Relaxed surfaces of Ta3B12Ti4Hg2 (P-3m1)

Miller indices refer to the conventional cell with roughly a = 3.1 Å, c = 26.4 Å. A slab's termination, or an adsorbate's site, needn't be the most stable one. Unless it was free, the lattice is the bulk crystal's, which may come from another functional.

A (0001) slab (12 B, 2 Hg, 3 Ta and 4 Ti atoms), relaxed in r2SCAN:
21
Lattice="3.0762 0 0 -1.5381 2.6641 0 0 0 38.7985" pbc="T T F"
Hg 1.538 0.888 7.425
Ti 0 0 9.763
B 1.538 0.888 11.233
B 0 1.776 11.22
Ta 0 0 12.914
B 1.538 0.888 14.569
B 0 1.776 14.57
Ti 0 0 16.161
B 1.538 0.888 17.732
B 0 1.776 17.734
Ta 0 0 19.399
B 1.538 0.888 21.064
B 0 1.776 21.067
Ti 0 0 22.638
B 1.538 0.888 24.229
B 0 1.776 24.23
Ta 0 0 25.885
B 1.538 0.888 27.579
B 0 1.776 27.566
Ti 0 0 29.035
Hg 0 1.776 31.374

A (0001) slab with O added as an adsorbate (36 B, 6 Hg, 1 O, 9 Ta and 12 Ti atoms), relaxed in r2SCAN with the first 57 atoms held:
64
Lattice="0 5.3282 0 -4.6143 2.6641 0 0 0 38.7985" pbc="T T F"
Hg -1.538 0.888 6.175
Hg -3.076 3.552 6.175
Hg 0 3.552 6.175
Ti 0 0 8.513
Ti -1.538 2.664 8.513
Ti -3.076 5.328 8.513
B -1.538 0.888 9.983
B -3.076 1.776 9.97
B 0 1.776 9.97
B -3.076 3.552 9.983
B 0 3.552 9.983
B -1.538 4.44 9.97
Ta 0 0 11.664
Ta -1.538 2.664 11.664
Ta -3.076 5.328 11.664
B -1.538 0.888 13.319
B -3.076 1.776 13.32
B 0 1.776 13.32
B -3.076 3.552 13.319
B 0 3.552 13.319
B -1.538 4.44 13.32
Ti 0 0 14.911
Ti -1.538 2.664 14.911
Ti -3.076 5.328 14.911
B -1.538 0.888 16.482
B -3.076 1.776 16.484
B 0 1.776 16.484
B -3.076 3.552 16.482
B 0 3.552 16.482
B -1.538 4.44 16.484
Ta 0 0 18.149
Ta -1.538 2.664 18.149
Ta -3.076 5.328 18.149
B -1.538 0.888 19.814
B -3.076 1.776 19.817
B 0 1.776 19.817
B -3.076 3.552 19.814
B 0 3.552 19.814
B -1.538 4.44 19.817
Ti 0 0 21.388
Ti -1.538 2.664 21.388
Ti -3.076 5.328 21.388
B -1.538 0.888 22.979
B -3.076 1.776 22.98
B 0 1.776 22.98
B -3.076 3.552 22.979
B 0 3.552 22.979
B -1.538 4.44 22.98
Ta 0 0 24.635
Ta -1.538 2.664 24.635
Ta -3.076 5.328 24.635
B -1.538 0.888 26.329
B -3.076 1.776 26.316
B 0 1.776 26.316
B -3.076 3.552 26.329
B 0 3.552 26.329
B -1.538 4.44 26.316
Ti -4.602 2.657 27.787
Ti -1.538 2.678 27.787
Ti -3.088 5.321 27.787
Hg -3.089 1.783 30.085
Hg -4.602 4.447 30.085
Hg -1.538 4.426 30.085
O -1.538 0.888 31.408

A (0001) slab with O added as an adsorbate (36 B, 6 Hg, 1 O, 9 Ta and 12 Ti atoms), relaxed in r2SCAN with the first 57 atoms held:
64
Lattice="0 5.3282 0 -4.6143 2.6641 0 0 0 38.7985" pbc="T T F"
Hg -1.538 0.888 6.175
Hg -3.076 3.552 6.175
Hg 0 3.552 6.175
Ti 0 0 8.513
Ti -1.538 2.664 8.513
Ti -3.076 5.328 8.513
B -1.538 0.888 9.983
B -3.076 1.776 9.97
B 0 1.776 9.97
B -3.076 3.552 9.983
B 0 3.552 9.983
B -1.538 4.44 9.97
Ta 0 0 11.664
Ta -1.538 2.664 11.664
Ta -3.076 5.328 11.664
B -1.538 0.888 13.319
B -3.076 1.776 13.32
B 0 1.776 13.32
B -3.076 3.552 13.319
B 0 3.552 13.319
B -1.538 4.44 13.32
Ti 0 0 14.911
Ti -1.538 2.664 14.911
Ti -3.076 5.328 14.911
B -1.538 0.888 16.482
B -3.076 1.776 16.484
B 0 1.776 16.484
B -3.076 3.552 16.482
B 0 3.552 16.482
B -1.538 4.44 16.484
Ta 0 0 18.149
Ta -1.538 2.664 18.149
Ta -3.076 5.328 18.149
B -1.538 0.888 19.814
B -3.076 1.776 19.817
B 0 1.776 19.817
B -3.076 3.552 19.814
B 0 3.552 19.814
B -1.538 4.44 19.817
Ti 0 0 21.388
Ti -1.538 2.664 21.388
Ti -3.076 5.328 21.388
B -1.538 0.888 22.979
B -3.076 1.776 22.98
B 0 1.776 22.98
B -3.076 3.552 22.979
B 0 3.552 22.979
B -1.538 4.44 22.98
Ta 0 0 24.635
Ta -1.538 2.664 24.635
Ta -3.076 5.328 24.635
B -1.538 0.888 26.329
B -3.076 1.776 26.316
B 0 1.776 26.316
B -3.076 3.552 26.329
B 0 3.552 26.329
B -1.538 4.44 26.316
Ti 0 0 27.733
Ti -1.538 2.664 27.815
Ti -3.076 5.328 27.815
Hg -3.058 1.765 30.095
Hg 0 1.797 30.095
Hg -1.557 4.43 30.095
O 0 0 31.418
